Relaxed structures from a DFT study of the aqueous equilibrium [In(HO2)(H2O)5]²⁺ + HO2⁻ ⇌ [In(HO2)2(H2O)4]⁺ + H2O; ligand, in any protonation state: peroxide

They can include metastable forms and fragments. Learned potentials proposed many of the starting structures.

A dissolved species (10 H, 1 In and 8 O atoms, charge +1, singlet), relaxed in B3LYP-D4 in a continuum of water:
19
pbc="F F F"
In -0.255 -0.159 -0.097
O 0.678 -2.047 -0.14
O 2.005 -1.966 -0.73
O -1.292 1.675 -0.082
O -0.66 2.63 0.815
O 0.837 0.608 1.751
O -1.532 -0.648 -1.911
O -1.808 -1.194 1.21
O 1.404 0.541 -1.486
H -2.432 -0.578 1.63
H -1.901 -1.548 -1.903
H 1.805 0.623 1.664
H 1.903 1.31 -1.161
H -0.174 3.211 0.202
H 2.589 -2 0.049
H 0.542 1.55 1.73
H -2.291 -0.054 -2.048
H -1.432 -1.722 1.935
H 2.014 -0.231 -1.427

A dissolved species (12 H, 1 In and 9 O atoms, charge +1, singlet), relaxed in B3LYP-D4 in a continuum of water:
22
pbc="F F F"
In 0.01 -0.166 -0.095
O 0.504 0.141 1.959
O -0.014 1.418 2.446
O 1.357 -0.717 -1.65
O 2.521 -1.47 -1.222
O -1.865 1.003 0.595
O 0.996 -2.244 0.795
O -1.095 0.406 -2.093
O 0.941 1.967 -0.353
O -1.534 -1.817 -0.276
H -0.316 1.183 3.341
H 3.167 -0.778 -0.994
H -2.144 1.715 -0.003
H -1.485 1.445 1.391
H 1.323 -2.121 1.7
H 1.794 -2.229 0.217
H -0.662 0.011 -2.869
H -1.109 1.361 -2.27
H 0.635 2.588 0.329
H 0.751 2.396 -1.203
H -1.329 -2.546 0.334
H -2.445 -1.543 -0.079

A dissolved species (10 H, 1 In and 8 O atoms, charge +1, singlet), relaxed in B3LYP-D4 in a continuum of water:
19
pbc="F F F"
In -0.218 -0.098 -0.169
O 0.735 -1.971 -0.335
O 2.055 -1.836 -0.929
O -1.266 1.724 -0.021
O -0.703 2.575 1.016
O 1.064 0.626 1.572
O -1.618 -0.529 -1.904
O -1.678 -1.169 1.221
O 1.337 0.651 -1.644
H -2.094 -0.574 1.87
H -1.547 -1.441 -2.234
H 0.611 1.481 1.763
H 1.826 1.438 -1.35
H -0.259 3.272 0.501
H 2.645 -1.852 -0.154
H 0.976 0.084 2.374
H -2.562 -0.395 -1.707
H -1.277 -1.886 1.742
H 1.975 -0.1 -1.613

A dissolved species (10 H, 1 In and 8 O atoms, charge +1, singlet), relaxed in B3LYP-D4 in a continuum of water:
19
pbc="F F F"
In -0.367 -0.061 -0.167
O 0.464 -0.21 -2.995
O -0.78 -0.09 -2.246
O -2.176 0.724 0.607
O -2.035 1.03 2.024
O 1.713 -0.757 -0.684
O 0.638 1.989 -0.256
O 0.3 -0.278 1.974
O -1.036 -2.225 0.064
H 0.642 0.708 -3.269
H -1.924 1.997 2.026
H 1.892 -1.68 -0.437
H 1.658 -0.736 -1.669
H 0.203 2.655 0.304
H 1.575 1.997 0.005
H -0.416 0.234 2.423
H 1.135 0.173 2.185
H -0.64 -2.689 0.822
H -0.849 -2.78 -0.712

A dissolved species (10 H, 1 In and 8 O atoms, charge +1, singlet), relaxed in B3LYP-D4 in a continuum of water:
19
pbc="F F F"
In 0.063 0.024 0.066
O -0.724 0.227 -1.868
O -2.119 0.635 -1.782
O 1.924 -1.054 -1.023
O 2.823 -1.554 -0.009
O 1.27 -0.356 1.697
O -1.78 1.017 0.885
O 1.19 1.987 -0.181
O -0.978 -1.995 0.274
H -2.598 -0.195 -1.955
H 2.466 -0.392 -1.496
H 2.381 -1.168 0.817
H 0.834 -0.971 2.307
H -1.633 1.909 1.245
H -2.298 1.133 0.055
H 1.439 2.423 0.652
H 0.718 2.659 -0.703
H -1.137 -2.278 1.191
H -1.84 -2.05 -0.172

A dissolved species with 12 outer waters (34 H, 1 In and 20 O atoms, charge +1, singlet), relaxed in B3LYP-D4 in a continuum of water:
55
pbc="F F F"
In -0.411 0.072 -0.35
O 0.185 0.994 -3.11
O -0.904 0.315 -2.419
O -2.234 0.089 0.77
O -2.011 0.468 2.151
O 1.717 0.215 -1.039
O -0.195 2.328 0.005
O 0.624 -0.087 1.7
O -0.672 -2.104 -0.459
H -0.05 1.953 -2.99
H -2.086 1.46 2.133
H 2.221 -0.659 -1.018
H 1.581 0.48 -1.977
H -0.865 2.67 0.662
H 0.691 2.479 0.413
H -0.136 0.108 2.293
H 1.255 0.667 1.775
H -0.675 -2.594 0.416
H -0.071 -2.615 -1.077
O -0.565 -3.433 1.834
H -1.051 -2.901 2.51
H 0.386 -3.253 1.992
O -0.543 3.514 -2.464
H 0.116 4.203 -2.642
H -0.404 3.257 -1.524
O 2.078 -2.455 1.789
H 1.638 -1.579 1.877
H 2.71 -2.505 2.522
O 2.292 1.977 1.056
H 2.517 1.469 0.25
H 3.085 2.468 1.317
O -2.043 -1.906 3.597
H -2.079 -1.015 3.187
H -1.634 -1.767 4.465
O 2.951 -2.08 -0.817
H 3.932 -2.082 -0.934
H 2.769 -2.296 0.128
O -4.411 1.119 -0.351
H -3.616 0.727 0.112
H -5.173 0.626 -0.012
O 5.67 -2.119 -1.245
H 5.925 -1.488 -1.937
H 6.19 -1.852 -0.471
O -4.255 3.716 0.382
H -4.42 2.776 0.102
H -5.022 3.964 0.919
O 0.912 -3.37 -2.171
H 0.561 -2.84 -2.926
H 1.742 -2.937 -1.873
O -0.549 -1.888 -3.942
H -0.187 -1.523 -4.763
H -0.738 -1.096 -3.37
O -2.046 3.12 1.761
H -1.825 3.769 2.446
H -2.88 3.439 1.313

A dissolved species with 12 outer waters (34 H, 1 In and 20 O atoms, charge +1, singlet), relaxed in B3LYP-D4 in a continuum of water:
55
pbc="F F F"
In 0.949 -0.743 0.258
O 0.282 -1.354 -1.645
O -1.037 -0.824 -1.927
O 2.744 -2.167 -0.331
O 3.64 -2.33 0.79
O 2.125 -0.633 2.012
O -0.762 0.546 0.857
O 2.054 1.076 -0.446
O -0.211 -2.413 1.231
H -1.633 -1.457 -1.444
H 3.317 -1.696 -1.031
H 3.201 -1.705 1.454
H 1.586 -0.953 2.757
H -0.561 0.953 1.751
H -0.963 1.326 0.266
H 2.225 1.645 0.341
H 1.582 1.635 -1.122
H -0.427 -2.091 2.139
H -1.07 -2.531 0.74
O 2.364 1.977 2.166
H 2.405 0.975 2.231
H 3.173 2.315 2.578
O -0.213 1.716 3.182
H 0.724 1.939 2.979
H -0.724 2.526 2.94
O 4.094 -0.964 -2.194
H 4.345 -0.079 -1.887
H 3.346 -0.816 -2.834
O -1.608 3.812 2.08
H -1.209 4.692 2.163
H -1.482 3.56 1.138
O -3.89 -4.687 -0.893
H -4.428 -5.011 -0.152
H -4.528 -4.549 -1.612
O -0.301 -1.133 3.665
H -0.625 -1.418 4.532
H -0.418 -0.162 3.64
O -2.429 -2.442 -0.284
H -2.99 -3.227 -0.491
H -2.979 -1.806 0.232
O 1.881 -0.871 -3.723
H 1.25 -1.049 -2.97
H 1.514 -0.079 -4.148
O 0.731 2.56 -2.245
H 0.312 2.014 -2.965
H 1.202 3.285 -2.684
O -1.328 2.757 -0.503
H -0.596 2.836 -1.167
H -2.149 2.729 -1.018
O -0.517 0.932 -3.986
H -0.855 0.269 -3.342
H -1.304 1.323 -4.395
O -3.37 -0.412 1.281
H -3.971 0.232 0.876
H -2.471 -0.029 1.162

A dissolved species with 12 outer waters (36 H, 1 In and 21 O atoms, charge +1, singlet), relaxed in B3LYP-D4 in a continuum of water:
58
pbc="F F F"
In -0.481 -0.55 -0.232
O 0.545 -0.607 1.632
O -0.254 -0.007 2.686
O 0.703 -1.902 -1.392
O 1.918 -2.382 -0.77
O -1.86 1.187 0.356
O 1.554 -4.028 1.408
O -1.66 -0.443 -2.153
O 0.907 1.201 -0.733
O -2.018 -1.975 0.474
H -0.187 -0.696 3.399
H 2.495 -1.569 -0.702
H -2.096 1.684 -0.473
H -1.309 1.814 0.89
H 2.001 -3.607 2.174
H 1.685 -3.4 0.658
H -1.03 -0.537 -2.909
H -2.05 0.465 -2.254
H 0.795 1.872 -0.026
H 0.702 1.635 -1.614
H -1.651 -2.601 1.175
H -2.774 -1.486 0.898
O 3.359 -0.121 -0.504
H 2.581 0.459 -0.654
H 3.435 -0.149 0.477
O 2.615 -2.661 3.637
H 3.337 -2.97 4.204
H 2.925 -1.814 3.227
O -3.847 -0.321 1.575
H -3.301 0.4 1.191
H -4.704 -0.262 1.127
O -2.251 2.17 -2.109
H -2.962 2.692 -2.551
H -1.4 2.362 -2.564
O 0.308 2.063 -3.154
H 0.934 2.682 -3.601
H 0.439 1.18 -3.563
O 3.053 -0.353 2.259
H 2.07 -0.371 2.027
H 3.19 0.455 2.775
O -4.236 3.617 -3.321
H -4.745 4.156 -2.695
H -4.899 3.055 -3.753
O -1.014 -3.632 2.264
H -0.112 -3.84 1.906
H -0.814 -3.128 3.081
O 2.035 3.804 -4.389
H 1.741 4.727 -4.321
H 2.916 3.8 -3.983
O 0.05 -2.089 4.372
H 1.004 -2.328 4.26
H -0.113 -2.048 5.326
O 0.144 2.477 1.664
H 0.14 3.299 2.178
H 0.146 1.738 2.312
O 0.564 -0.665 -3.739
H 0.835 -1.205 -2.945
H 0.642 -1.245 -4.51

A dissolved species with 12 outer waters (36 H, 1 In and 21 O atoms, charge +1, singlet), relaxed in B3LYP-D4 in a continuum of water:
58
pbc="F F F"
In 0.568 0.266 -0.219
O 1.895 -0.664 -2.803
O 0.742 0.098 -2.355
O -1.367 0.528 0.655
O -1.464 0.14 2.049
O 2.812 -0.349 -0.368
O 1.348 2.334 0.129
O 1.184 -0.1 1.98
O 0.243 -1.996 -0.096
H 1.553 -1.598 -2.803
H -1.743 1.002 2.459
H 2.905 -1.248 0.042
H 2.819 -0.519 -1.345
H 0.581 2.938 0.313
H 1.921 2.359 0.939
H 0.3 -0.009 2.406
H 1.75 0.636 2.31
H -0.591 -2.24 0.408
H 1.017 -2.423 0.345
O -1.063 1.872 -1.597
H -0.54 2.22 -2.334
H -1.164 2.622 -0.973
O -4.759 2.399 1.781
H -4.513 1.794 1.035
H -5.347 1.879 2.348
O 0.696 -3.098 -2.551
H 0.41 -2.783 -1.659
H -0.077 -2.937 -3.118
O -0.936 3.722 0.508
H -0.992 4.689 0.506
H -1.404 3.415 1.325
O -2.078 -2.463 1.09
H -2.593 -2.259 0.267
H -2.093 -1.629 1.601
O 2.705 -2.891 0.567
H 3.096 -3.263 1.371
H 2.887 -3.53 -0.17
O -3.366 -1.779 -1.242
H -3.656 -0.884 -0.957
H -2.675 -1.6 -1.924
O -2.231 2.644 2.686
H -2.169 3.048 3.565
H -3.2 2.615 2.46
O -3.81 0.825 -0.249
H -3.756 1.409 -1.022
H -2.861 0.745 0.077
O 4.905 1.038 0.816
H 5.3 1.684 0.212
H 4.23 0.561 0.279
O -1.451 -1.259 -3.203
H -1.839 -0.775 -3.946
H -0.665 -0.718 -2.917
O 2.929 -4.491 -1.622
H 2.168 -4.115 -2.115
H 3.705 -4.293 -2.169
O 2.89 2.015 2.323
H 3.096 2.663 3.012
H 3.747 1.755 1.894
